Relaxed structures from a DFT study of Si on As's site at the extrinsic stacking fault on (111) in GaAs (F-43m)

They can include metastable forms, forms that only their symmetry keeps from distorting, and reference structures, such as a clean host or a free molecule. Many lattices were held, and may come from another functional. Learned potentials proposed many of the starting structures, and made any amorphous part.

A periodic cell with the fault and a point defect at one site (83 As, 84 Ga and 1 Si atoms, charge -1), relaxed in r2SCAN:
168
Lattice="12.0318 -6.9465 0 0 13.8931 0 0 0 22.9622" pbc="T T T"
As 6.016 -3.474 2.435
As 10.026 -3.474 2.436
As 0.001 0 2.437
As 4.011 0 2.437
As 8.022 0 2.437
As 2.007 3.472 2.436
As 6.016 3.472 2.436
As 10.028 3.473 2.435
As 0 6.946 2.435
As 4.011 6.946 2.437
As 8.022 6.946 2.436
As 2.006 10.419 2.436
Ga 8.022 -4.632 3.258
Ga 2.007 -1.159 3.258
Ga 6.016 -1.159 3.258
Ga 10.027 -1.158 3.259
Ga 0 2.316 3.258
Ga 4.011 2.315 3.265
Ga 8.023 2.316 3.258
Ga 2.005 5.788 3.258
Ga 6.018 5.788 3.258
Ga 10.028 5.788 3.259
Ga 0.001 9.262 3.258
Ga 4.012 9.261 3.259
As 8.022 -4.632 5.712
As 2.007 -1.16 5.71
As 6.017 -1.16 5.71
As 10.029 -1.159 5.712
As 0.001 2.315 5.71
As 4.012 2.314 5.716
As 8.024 2.316 5.709
As 2.005 5.788 5.71
As 6.018 5.788 5.71
As 10.027 5.787 5.713
As 0.001 9.261 5.712
As 4.012 9.262 5.712
Ga 10.029 -5.789 6.541
Ga 4.012 -2.315 6.545
Ga 8.023 -2.316 6.541
Ga 2.003 1.155 6.544
Ga 6.022 1.155 6.543
Ga 10.027 1.157 6.541
Ga 0.002 4.629 6.545
Ga 4.012 4.635 6.544
Ga 8.022 4.63 6.545
Ga 2.007 8.103 6.541
Ga 6.017 8.103 6.541
Ga 0.002 11.577 6.541
As 10.029 -5.79 9.007
As 4.012 -2.309 9.011
As 8.021 -2.316 9.007
As 2.017 1.163 9
As 6.006 1.163 8.998
As 10.026 1.156 9.007
As 0.007 4.627 9.011
As 4.012 4.617 8.999
As 8.016 4.626 9.01
As 2.007 8.102 9.007
As 6.016 8.102 9.007
As 0.001 11.578 9.007
Ga 8.022 -4.633 9.825
Ga 10.032 -1.162 9.827
Ga 2.003 -1.147 9.834
Ga 6.02 -1.146 9.835
Ga 0.009 2.305 9.834
Ga 8.013 2.304 9.834
Ga 2.019 5.784 9.834
Ga 6.004 5.784 9.834
Ga 10.022 5.785 9.826
Ga 0.001 9.261 9.825
Ga 4.011 9.266 9.826
Ga 4.011 2.314 9.905
As 8.022 -4.632 12.277
As 2.017 -1.162 12.286
As 6.005 -1.163 12.286
As 10.025 -1.157 12.28
As 0.003 2.327 12.285
Si 4.011 2.315 12.28
As 8.02 2.326 12.286
As 1.997 5.78 12.286
As 6.025 5.78 12.285
As 10.029 5.789 12.279
As 0.001 9.261 12.277
As 4.011 9.259 12.28
Ga 6.019 -3.472 13.091
Ga 10.027 -3.478 13.09
Ga 0.009 0.004 13.085
Ga 8.012 0.004 13.085
Ga 4.011 0.072 13.071
Ga 2.068 3.436 13.071
Ga 5.954 3.435 13.07
Ga 10.027 3.469 13.09
Ga 0.004 6.947 13.091
Ga 4.011 6.935 13.085
Ga 8.018 6.947 13.09
Ga 2.003 10.421 13.09
As 6.016 -3.473 15.567
As 10.028 -3.474 15.567
As 0.003 0.001 15.565
As 4.01 -0.006 15.561
As 8.018 0.001 15.565
As 2.001 3.476 15.561
As 6.021 3.476 15.561
As 10.025 3.473 15.567
As 0.001 6.945 15.567
As 4.011 6.942 15.564
As 8.021 6.946 15.566
As 2.005 10.42 15.567
Ga 8.022 -4.631 16.383
Ga 2.013 -1.154 16.386
Ga 6.008 -1.154 16.386
Ga 10.023 -1.156 16.381
Ga 0.008 2.319 16.386
Ga 4.011 2.316 16.376
Ga 8.014 2.319 16.385
Ga 2.005 5.78 16.386
Ga 6.017 5.78 16.385
Ga 10.03 5.791 16.381
Ga 0 9.262 16.383
Ga 4.011 9.258 16.381
As 8.021 -4.631 18.844
As 12.03 -4.633 18.846
As 6.017 -1.159 18.846
As 10.027 -1.158 18.843
As 4.011 2.315 18.841
As 8.022 2.314 18.846
As 2.006 5.79 18.846
As 6.015 5.79 18.846
As 10.026 5.789 18.842
As 0 9.262 18.844
As 4.01 9.262 18.843
As 2.002 12.735 18.846
Ga 10.026 -5.789 19.663
Ga 4.01 -2.314 19.661
Ga 8.022 -2.315 19.662
Ga 2.008 1.159 19.662
Ga 6.014 1.158 19.662
Ga 10.026 1.157 19.663
Ga 0.001 4.63 19.661
Ga 4.011 4.628 19.662
Ga 8.02 4.631 19.661
Ga 2.006 8.105 19.663
Ga 6.015 8.104 19.663
Ga -0.001 11.577 19.662
As 10.026 -5.79 22.122
As 4.01 -2.316 22.12
As 8.022 -2.316 22.121
As 2.005 1.157 22.121
As 6.016 1.157 22.121
As 10.027 1.157 22.121
As 0 4.63 22.12
As 4.011 4.631 22.121
As 8.021 4.631 22.12
As 2.006 8.105 22.121
As 6.016 8.104 22.121
As 0 11.577 22.121
Ga 6.016 -3.474 22.941
Ga 10.027 -3.473 22.942
Ga 0 0 22.942
Ga 4.011 0 22.943
Ga 8.021 0 22.943
Ga 2.006 3.473 22.943
Ga 6.016 3.473 22.942
Ga 10.027 3.473 22.942
Ga 0 6.946 22.941
Ga 4.011 6.946 22.943
Ga 8.021 6.946 22.942
Ga 2.006 10.42 22.942

A periodic cell with the fault and a point defect at one site (83 As, 84 Ga and 1 Si atoms, charge -1), relaxed in r2SCAN:
168
Lattice="12.0318 -6.9465 0 0 13.8931 0 0 0 22.9622" pbc="T T T"
As 6.014 -3.472 2.439
As 10.023 -3.472 2.432
As 0.002 0.001 2.437
As 4.009 0.001 2.437
As 8.019 0 2.44
As 2.005 3.471 2.437
As 6.019 3.475 2.432
As 10.028 3.474 2.44
As 0 6.944 2.439
As 4.01 6.944 2.44
As 8.023 6.947 2.44
As 2.005 10.416 2.432
Ga 8.021 -4.629 3.261
Ga 12.027 -4.628 3.262
Ga 6.012 -1.156 3.265
Ga 10.024 -1.159 3.261
Ga 4.016 2.318 3.263
Ga 8.022 2.317 3.261
Ga 2.005 5.784 3.265
Ga 6.018 5.788 3.261
Ga 10.031 5.791 3.265
Ga 0.002 9.261 3.261
Ga 4.009 9.26 3.261
Ga 2.005 12.729 3.262
As 8.023 -4.631 5.713
As 6.01 -1.154 5.717
As 10.027 -1.159 5.713
As 2.005 -1.145 5.703
As 0.011 2.309 5.703
As 3.999 2.309 5.703
As 8.02 2.316 5.713
As 2.005 5.782 5.717
As 6.016 5.787 5.713
As 10.033 5.792 5.717
As 0.001 9.263 5.713
As 4.01 9.264 5.713
Ga 10.037 -5.78 6.544
Ga 8.017 -2.313 6.537
Ga 12.03 -2.329 6.544
Ga 6.006 1.167 6.544
Ga 10.027 1.158 6.536
Ga 4.014 4.618 6.544
Ga 8.026 4.634 6.537
Ga 2.006 8.099 6.537
Ga 6.016 8.105 6.536
Ga 0.013 11.581 6.544
Ga 3.998 11.582 6.544
Ga 2.005 1.158 6.614
As 10.03 -5.775 9.012
As 8.019 -2.314 9.006
As 12.022 -2.325 9.012
Si 2.006 1.158 9.005
As 6.014 1.171 9.012
As 10.027 1.157 9.005
As 4.022 4.622 9.012
As 8.024 4.632 9.006
As 2.006 8.102 9.006
As 6.016 8.105 9.005
As 0.013 11.573 9.012
As 3.998 11.573 9.012
Ga 6.007 -1.153 9.807
Ga 10.03 -1.158 9.815
Ga 2.005 -1.083 9.797
Ga 0.065 2.277 9.797
Ga 3.946 2.278 9.797
Ga 8.02 2.312 9.815
Ga 12.03 2.317 9.815
Ga 2.005 5.778 9.807
Ga 6.013 5.789 9.815
Ga 10.036 5.794 9.807
Ga 4.012 9.264 9.815
Ga 8.023 9.259 9.815
As 8.022 -4.629 12.274
As 12.024 -4.626 12.268
As 6.011 -1.155 12.27
As 10.025 -1.159 12.274
As 4.021 2.32 12.268
As 8.023 2.318 12.274
As 2.006 5.782 12.27
As 6.02 5.787 12.274
As 10.034 5.792 12.27
As 0.003 9.26 12.274
As 4.01 9.26 12.274
As 2.006 12.724 12.268
Ga 6.015 -3.471 13.092
Ga 10.032 -3.476 13.101
Ga 0.012 0.006 13.09
Ga 4 0.006 13.089
Ga 8.019 0 13.091
Ga 2.006 3.459 13.089
Ga 6.012 3.47 13.1
Ga 10.029 3.475 13.091
Ga 0.002 6.943 13.092
Ga 4.01 6.943 13.091
Ga 8.025 6.946 13.091
Ga 2.006 10.424 13.101
As 6.016 -3.474 15.568
As 10.025 -3.473 15.575
As 0.002 -0.001 15.567
As 4.011 -0.001 15.566
As 8.021 0 15.567
As 2.006 3.472 15.566
As 6.02 3.474 15.574
As 10.029 3.473 15.567
As 0.001 6.944 15.568
As 4.012 6.944 15.567
As 8.023 6.946 15.567
As 2.006 10.415 15.575
Ga 8.021 -4.631 16.39
Ga 2.007 -1.158 16.389
Ga 6.015 -1.157 16.387
Ga 10.026 -1.157 16.39
Ga 0.002 2.315 16.389
Ga 4.012 2.315 16.388
Ga 8.024 2.315 16.39
Ga 2.007 5.785 16.387
Ga 6.019 5.789 16.39
Ga 10.03 5.789 16.388
Ga 0.001 9.259 16.39
Ga 4.013 9.259 16.39
As 2.006 -1.159 18.847
As 6.016 -1.159 18.845
As 10.027 -1.158 18.848
As 0.001 2.314 18.847
As 4.011 2.314 18.847
As 8.023 2.314 18.848
As 2.006 5.787 18.845
As 6.017 5.789 18.848
As 10.028 5.788 18.845
As -0.001 9.259 18.848
As 4.012 9.26 18.848
As 8.02 9.26 18.848
Ga 10.027 -5.79 19.666
Ga 4.011 -2.317 19.666
Ga 8.021 -2.316 19.666
Ga 2.006 1.157 19.668
Ga 6.017 1.157 19.666
Ga 10.027 1.157 19.671
Ga 0.001 4.629 19.666
Ga 4.011 4.63 19.666
Ga 8.024 4.631 19.665
Ga 2.006 8.102 19.666
Ga 6.016 8.103 19.671
Ga 0.001 11.576 19.666
As 10.026 -5.789 22.122
As 8.019 -2.315 22.121
As 2.005 1.157 22.124
As 6.016 1.157 22.122
As 10.026 1.157 22.127
As 0 4.63 22.122
As 4.011 4.63 22.122
As 8.024 4.631 22.121
As 2.005 8.101 22.121
As 6.016 8.103 22.127
As 0 11.576 22.122
As 4.01 11.577 22.122
Ga 6.015 -3.473 22.947
Ga 10.024 -3.473 22.943
Ga 0 -0.001 22.947
Ga 4.011 -0.001 22.948
Ga 8.02 0 22.948
Ga 2.005 3.473 22.947
Ga 6.019 3.474 22.942
Ga 10.028 3.473 22.948
Ga 0 6.944 22.947
Ga 4.01 6.944 22.948
Ga 8.023 6.946 22.948
Ga 2.005 10.416 22.943

A periodic cell with the fault and a point defect at one site (83 As, 84 Ga and 1 Si atoms, charge -1), relaxed in r2SCAN:
168
Lattice="12.0318 -6.9465 0 0 13.8931 0 0 0 22.9622" pbc="T T T"
As 6.017 -3.475 2.436
As 10.026 -3.473 2.436
As 0 0 2.435
As 4.01 -0.001 2.436
As 8.021 0 2.431
As 2.005 3.473 2.436
As 6.014 3.472 2.436
As 10.026 3.473 2.436
As 0 6.948 2.436
As 4.01 6.946 2.431
As 8.021 6.946 2.436
As 2.005 10.419 2.436
Ga 8.022 -4.632 3.257
Ga 2.005 -1.158 3.257
Ga 6.017 -1.158 3.254
Ga 10.026 -1.157 3.254
Ga 0 2.315 3.256
Ga 4.01 2.315 3.257
Ga 8.021 2.314 3.254
Ga 2.006 5.789 3.254
Ga 6.015 5.789 3.254
Ga 10.027 5.788 3.257
Ga 0 9.263 3.257
Ga 4.011 9.261 3.254
As 8.022 -4.632 5.712
As 2.006 -1.159 5.712
As 6.018 -1.158 5.71
As 10.026 -1.157 5.71
As 0 2.315 5.712
As 4.01 2.314 5.712
As 8.021 2.313 5.71
As 2.006 5.789 5.71
As 6.014 5.788 5.71
As 10.026 5.788 5.712
As 0 9.262 5.712
As 4.012 9.26 5.71
Ga 10.027 -5.789 6.542
Ga 4.013 -2.317 6.536
Ga 8.023 -2.316 6.54
Ga 2.006 1.157 6.542
Ga 6.016 1.157 6.54
Ga 10.027 1.158 6.541
Ga 0.001 4.633 6.536
Ga 4.01 4.63 6.54
Ga 8.019 4.629 6.536
Ga 2.006 8.104 6.54
Ga 6.017 8.103 6.541
Ga 0.001 11.577 6.542
As 10.029 -5.791 9.007
As 4.014 -2.318 9.001
As 8.023 -2.318 9.008
As 2.003 1.156 9.006
As 6.014 1.156 9.008
As 10.027 1.159 9.008
As 0 4.634 9.001
As 4.009 4.629 9.008
As 8.018 4.628 9.001
As 2.005 8.105 9.008
As 6.018 8.102 9.008
As 0 11.579 9.007
Ga 8.025 -4.635 9.835
Ga 2.011 -1.162 9.834
Ga 6.016 -1.161 9.831
Ga 10.028 -1.158 9.832
Ga 0 2.321 9.834
Ga 4.006 2.312 9.835
Ga 8.019 2.315 9.832
Ga 2.004 5.789 9.831
Ga 6.015 5.785 9.832
Ga 10.021 5.784 9.834
Ga 0 9.266 9.835
Ga 4.012 9.261 9.832
As 8.028 -4.635 12.285
As 1.995 -1.152 12.272
As 6.015 -1.159 12.281
As 10.028 -1.16 12.281
As 0.001 2.302 12.272
As 4.006 2.311 12.285
As 8.023 2.316 12.281
As 2.005 5.787 12.281
As 6.018 5.788 12.281
As 10.038 5.795 12.272
As 0.001 9.268 12.285
As 4.01 9.263 12.281
Ga 6.02 -3.476 13.104
Ga 10.039 -3.478 13.112
Ga 4.001 -0.009 13.112
Ga 8.021 -0.001 13.103
Ga 1.994 3.468 13.112
Ga 6.012 3.47 13.104
Ga 10.024 3.485 13.112
Ga 4.011 6.946 13.103
Ga 8.031 6.937 13.112
Ga 0 6.95 13.104
Ga 2.008 10.432 13.112
Ga 0 -0.001 13.182
As 6.019 -3.475 15.573
As 10.04 -3.469 15.58
Si 0 0 15.572
As 4.009 -0.014 15.58
As 8.022 -0.001 15.572
As 1.993 3.478 15.58
As 6.014 3.471 15.573
As 10.017 3.481 15.58
As 0.001 6.949 15.573
As 4.011 6.946 15.572
As 8.024 6.933 15.58
As 2.016 10.428 15.58
Ga 8.031 -4.637 16.374
Ga 6.016 -1.156 16.383
Ga 10.026 -1.16 16.383
Ga 1.941 -1.12 16.365
Ga 0.001 2.24 16.365
Ga 4.003 2.31 16.374
Ga 8.025 2.315 16.383
Ga 2.008 5.787 16.383
Ga 6.018 5.791 16.383
Ga 10.092 5.826 16.365
Ga 0.001 9.272 16.374
Ga 4.009 9.262 16.383
As 8.028 -4.635 18.839
As 2.014 -1.163 18.838
As 6.016 -1.161 18.844
As 10.029 -1.157 18.844
As 0 2.325 18.838
As 4.005 2.312 18.839
As 8.019 2.316 18.845
As 2.003 5.79 18.844
As 6.016 5.785 18.844
As 10.018 5.783 18.838
As 0 9.269 18.839
As 4.013 9.263 18.844
Ga 10.038 -5.796 19.655
Ga 4.006 -2.313 19.664
Ga 8.024 -2.319 19.655
Ga 1.994 1.151 19.655
Ga 6.012 1.157 19.655
Ga 10.029 1.161 19.655
Ga 0.001 4.625 19.664
Ga 4.009 4.628 19.655
Ga 8.027 4.633 19.665
Ga 2.004 8.108 19.655
Ga 6.02 8.104 19.655
Ga 0 11.59 19.655
As 10.026 -5.789 22.118
As 4.014 -2.318 22.125
As 8.023 -2.317 22.118
As 2.005 1.157 22.119
As 6.013 1.157 22.118
As 10.026 1.159 22.118
As 0 4.635 22.125
As 4.009 4.63 22.118
As 8.017 4.628 22.125
As 2.005 8.106 22.118
As 6.018 8.103 22.118
As 0 11.577 22.119
Ga 6.018 -3.475 22.94
Ga 10.028 -3.475 22.939
Ga 0 0 22.938
Ga 4.009 -0.001 22.939
Ga 8.021 0 22.934
Ga 2.004 3.472 22.939
Ga 6.013 3.472 22.94
Ga 10.027 3.475 22.939
Ga 0 6.949 22.94
Ga 4.011 6.947 22.934
Ga 8.023 6.946 22.939
Ga 2.005 10.421 22.939

A periodic cell with the fault and a point defect at one site (83 As, 84 Ga and 1 Si atoms, charge -1), relaxed in r2SCAN:
168
Lattice="12.0318 -6.9465 0 0 13.8931 0 0 0 22.9622" pbc="T T T"
As 6.014 -3.471 2.438
As 10.028 -3.472 2.438
As 0.005 0.004 2.442
As 4.01 0.014 2.431
As 8.014 0.004 2.443
As 2.016 3.468 2.431
As 6.004 3.468 2.431
As 10.024 3.474 2.438
As 0 6.946 2.438
As 4.01 6.94 2.443
As 8.02 6.946 2.438
As 2.006 10.422 2.438
Ga 8.021 -4.63 3.254
Ga 2.017 -1.154 3.264
Ga 6.003 -1.153 3.264
Ga 10.022 -1.154 3.256
Ga 0.009 2.325 3.264
Ga 4.01 2.316 3.336
Ga 8.012 2.325 3.264
Ga 2.002 5.777 3.264
Ga 6.019 5.777 3.264
Ga 10.031 5.792 3.256
Ga 0 9.263 3.254
Ga 4.011 9.257 3.256
As 8.022 -4.631 5.708
As 10.029 -1.159 5.712
As 1.996 -1.15 5.718
As 6.025 -1.15 5.718
As 0.003 2.303 5.718
Si 4.011 2.316 5.712
As 8.019 2.304 5.718
As 2.017 5.792 5.718
As 6.005 5.793 5.717
As 10.025 5.788 5.712
As 0.001 9.261 5.708
As 4.011 9.264 5.712
Ga 10.028 -5.785 6.523
Ga 4.011 -2.305 6.518
Ga 8.019 -2.316 6.523
Ga 2.07 1.195 6.504
Ga 5.953 1.195 6.504
Ga 10.026 1.162 6.523
Ga 0.01 4.626 6.518
Ga 4.012 4.557 6.504
Ga 8.013 4.626 6.517
Ga 2.004 8.102 6.523
Ga 6.02 8.102 6.523
Ga 0.004 11.576 6.523
As 10.028 -5.789 9
As 4.012 -2.312 8.997
As 8.022 -2.316 9
As 2.002 1.154 8.994
As 6.021 1.154 8.994
As 10.027 1.157 9
As 0.005 4.628 8.997
As 4.012 4.635 8.994
As 8.019 4.628 8.997
As 2.007 8.103 9
As 6.017 8.103 8.999
As 0.001 11.577 8.999
Ga 8.022 -4.632 9.816
Ga 2.006 -1.15 9.818
Ga 6.017 -1.15 9.818
Ga 10.031 -1.161 9.814
Ga 0.008 2.31 9.818
Ga 4.011 2.315 9.808
Ga 8.015 2.31 9.817
Ga 2.014 5.784 9.818
Ga 6.009 5.784 9.817
Ga 10.023 5.785 9.814
Ga 0.001 9.261 9.816
Ga 4.011 9.266 9.813
As 8.023 -4.632 12.274
As 6.016 -1.161 12.276
As 10.028 -1.159 12.273
As 0 2.316 12.276
As 4.012 2.315 12.271
As 8.024 2.316 12.276
As 2.005 5.788 12.276
As 6.02 5.788 12.276
As 10.028 5.788 12.273
As 0.001 9.261 12.275
As 4.012 9.261 12.273
As 2.008 12.732 12.276
Ga 6.017 -3.475 13.099
Ga 10.027 -3.474 13.099
Ga 0.002 0 13.096
Ga 4.012 0.002 13.098
Ga 8.021 0 13.096
Ga 2.009 3.471 13.098
Ga 6.015 3.471 13.098
Ga 10.028 3.473 13.099
Ga 0 6.945 13.099
Ga 4.012 6.944 13.096
Ga 8.023 6.945 13.099
Ga 2.007 10.418 13.099
As 6.017 -3.475 15.571
As 10.027 -3.473 15.572
As 0.002 0 15.569
As 4.011 -0.001 15.571
As 8.021 0 15.569
As 2.006 3.473 15.571
As 6.017 3.473 15.57
As 10.028 3.473 15.572
As 0 6.946 15.571
As 4.012 6.945 15.569
As 8.023 6.947 15.572
As 2.007 10.418 15.572
Ga 8.022 -4.631 16.395
Ga 2.006 -1.158 16.393
Ga 6.017 -1.158 16.392
Ga 10.026 -1.156 16.393
Ga 0.001 2.315 16.393
Ga 4.012 2.315 16.394
Ga 8.022 2.316 16.393
Ga 2.006 5.789 16.393
Ga 6.017 5.788 16.393
Ga 10.03 5.789 16.393
Ga 0.002 9.261 16.395
Ga 4.012 9.259 16.393
As 2.006 -1.157 18.848
As 6.016 -1.158 18.848
As 10.024 -1.156 18.847
As 0 2.316 18.848
As 4.011 2.316 18.85
As 8.021 2.316 18.848
As 2.005 5.789 18.848
As 6.016 5.788 18.848
As 10.029 5.79 18.847
As 4.011 9.26 18.847
As 8.021 -4.631 18.851
As 0 9.262 18.851
Ga 10.028 -5.788 19.671
Ga 8.021 -2.314 19.672
Ga 12.03 -2.314 19.667
Ga 2.006 1.158 19.673
Ga 6.016 1.158 19.673
Ga 10.025 1.159 19.672
Ga 4.011 4.632 19.673
Ga 8.024 4.633 19.667
Ga 2.006 8.104 19.672
Ga 6.016 8.103 19.672
Ga 0.001 11.578 19.671
Ga 4.011 11.575 19.667
As 10.028 -5.787 22.125
As 8.019 -2.313 22.126
As 12.028 -2.313 22.119
As 2.007 1.16 22.125
As 6.013 1.16 22.125
As 10.024 1.16 22.126
As 4.01 4.63 22.125
As 8.024 4.634 22.119
As 2.005 8.103 22.126
As 6.015 8.103 22.126
As 0.001 11.579 22.126
As 4.01 11.575 22.119
Ga 6.014 -3.474 22.947
Ga 10.026 -3.47 22.947
Ga 12.03 0.001 22.947
Ga 10.027 3.476 22.947
Ga 8.023 6.947 22.947
Ga 2.007 10.419 22.947
Ga 0.003 0.003 22.951
Ga 4.01 -0.005 22.951
Ga 8.018 0.003 22.952
Ga 2 3.478 22.951
Ga 6.021 3.477 22.95
Ga 4.011 6.944 22.952

A periodic cell with the fault and a point defect at one site (83 As, 84 Ga and 1 Si atoms, charge -1), relaxed in r2SCAN:
168
Lattice="12.0318 -6.9465 0 0 13.8931 0 0 0 22.9622" pbc="T T T"
Ga 0 0 0.059
As 6.018 -3.475 2.437
As 10.039 -3.471 2.444
Si 0.001 0 2.436
As 4.009 -0.012 2.444
As 8.022 -0.001 2.436
As 1.995 3.476 2.444
As 6.015 3.472 2.437
As 10.019 3.481 2.444
As 0.001 6.948 2.437
As 4.011 6.946 2.436
As 8.025 6.935 2.444
As 2.015 10.428 2.444
Ga 8.03 -4.636 3.239
Ga 6.016 -1.155 3.244
Ga 10.026 -1.161 3.243
Ga 1.941 -1.12 3.223
Ga 0.001 2.241 3.223
Ga 4.003 2.311 3.239
Ga 8.026 2.315 3.244
Ga 2.008 5.786 3.244
Ga 6.018 5.792 3.244
Ga 10.092 5.826 3.223
Ga 0.001 9.271 3.239
Ga 4.008 9.262 3.244
As 8.028 -4.635 5.703
As 2.016 -1.164 5.697
As 6.018 -1.161 5.706
As 10.031 -1.157 5.706
As 0.002 2.325 5.698
As 4.007 2.312 5.703
As 8.021 2.316 5.706
As 2.005 5.789 5.706
As 6.018 5.785 5.706
As 10.019 5.783 5.698
As 0.002 9.267 5.703
As 4.015 9.263 5.706
Ga 10.04 -5.796 6.521
Ga 4.008 -2.313 6.532
Ga 8.025 -2.318 6.524
Ga 1.996 1.15 6.521
Ga 6.015 1.156 6.524
Ga 10.029 1.16 6.524
Ga 0.002 4.625 6.532
Ga 4.011 4.628 6.524
Ga 8.028 4.633 6.532
Ga 2.007 8.106 6.524
Ga 6.021 8.103 6.524
Ga 0.002 11.59 6.521
As 10.029 -5.79 8.999
As 4.015 -2.318 9.006
As 8.024 -2.317 9
As 2.006 1.156 8.999
As 6.016 1.156 9
As 10.028 1.158 9
As 0.002 4.633 9.006
As 4.011 4.629 9
As 8.02 4.628 9.006
As 2.007 8.105 9
As 6.019 8.103 9
As 0.002 11.577 8.999
Ga 8.025 -4.634 9.82
Ga 2.006 -1.159 9.82
Ga 6.019 -1.159 9.822
Ga 10.027 -1.157 9.822
Ga 0.001 2.314 9.82
Ga 4.01 2.313 9.82
Ga 8.021 2.313 9.822
Ga 2.007 5.789 9.822
Ga 6.015 5.787 9.822
Ga 10.028 5.788 9.82
Ga 0.001 9.263 9.82
Ga 4.013 9.26 9.822
As 8.022 -4.631 12.277
As 2.006 -1.158 12.276
As 6.018 -1.157 12.277
As 10.026 -1.158 12.277
As 0.001 2.315 12.276
As 4.012 2.315 12.276
As 8.023 2.313 12.277
As 2.008 5.789 12.277
As 6.016 5.789 12.277
As 10.028 5.788 12.277
As 0.001 9.261 12.276
As 4.012 9.26 12.277
Ga 6.016 -3.473 13.101
Ga 10.028 -3.474 13.102
Ga 0.001 -0.001 13.104
Ga 4.011 -0.001 13.102
Ga 8.022 -0.001 13.106
Ga 2.006 3.473 13.102
Ga 6.018 3.473 13.101
Ga 10.027 3.473 13.102
Ga 0.001 6.945 13.101
Ga 4.012 6.946 13.106
Ga 8.022 6.946 13.102
Ga 2.006 10.419 13.102
As 6.014 -3.472 15.571
As 10.027 -3.474 15.572
As 0 0 15.573
As 4.011 0.001 15.572
As 8.022 0 15.576
As 2.006 3.473 15.572
As 6.019 3.475 15.571
As 10.028 3.473 15.572
As 0.001 6.944 15.57
As 4.011 6.947 15.576
As 8.022 6.947 15.572
As 2.005 10.42 15.572
Ga 8.019 -4.629 16.394
Ga 2.006 -1.157 16.399
Ga 6.015 -1.157 16.399
Ga 10.028 -1.159 16.398
Ga 0.001 2.316 16.399
Ga 4.014 2.318 16.394
Ga 8.023 2.317 16.399
Ga 2.006 5.787 16.399
Ga 6.018 5.79 16.399
Ga 10.027 5.789 16.399
Ga 0.001 9.259 16.394
Ga 4.01 9.263 16.398
As 8.017 -4.629 18.845
As 4.013 2.318 18.845
As -0.001 9.259 18.845
As 2.003 -1.156 18.851
As 6.013 -1.157 18.852
As 10.026 -1.159 18.852
As -0.001 2.314 18.851
As 8.022 2.317 18.852
As 2.004 5.787 18.852
As 6.017 5.79 18.852
As 10.028 5.79 18.851
As 4.008 9.264 18.852
Ga 10.02 -5.785 19.675
Ga 4.006 -2.313 19.677
Ga 8.019 -2.315 19.673
Ga 2.011 1.162 19.676
Ga 6.016 1.16 19.672
Ga 10.027 1.157 19.673
Ga 0 4.627 19.677
Ga 4.012 4.631 19.673
Ga 8.024 4.634 19.677
Ga 2.004 8.104 19.673
Ga 6.015 8.107 19.673
Ga 0 11.572 19.675
As 10.037 -5.795 22.118
As 4.004 -2.312 22.13
As 8.021 -2.317 22.125
As 1.994 1.152 22.118
As 6.014 1.158 22.125
As 10.027 1.159 22.125
As 0 4.624 22.13
As 4.01 4.63 22.125
As 8.027 4.635 22.13
As 2.004 8.106 22.125
As 6.017 8.105 22.126
As 0 11.59 22.118
Ga 6.011 -3.47 22.943
Ga 8.021 0 22.943
Ga 6.02 3.476 22.943
Ga 0 6.942 22.943
Ga 4.01 6.947 22.943
Ga 10.023 -3.485 22.952
Ga 4.001 0.009 22.952
Ga 2.008 3.461 22.952
Ga 10.039 3.477 22.952
Ga 8.03 6.956 22.952
Ga 1.993 10.424 22.952
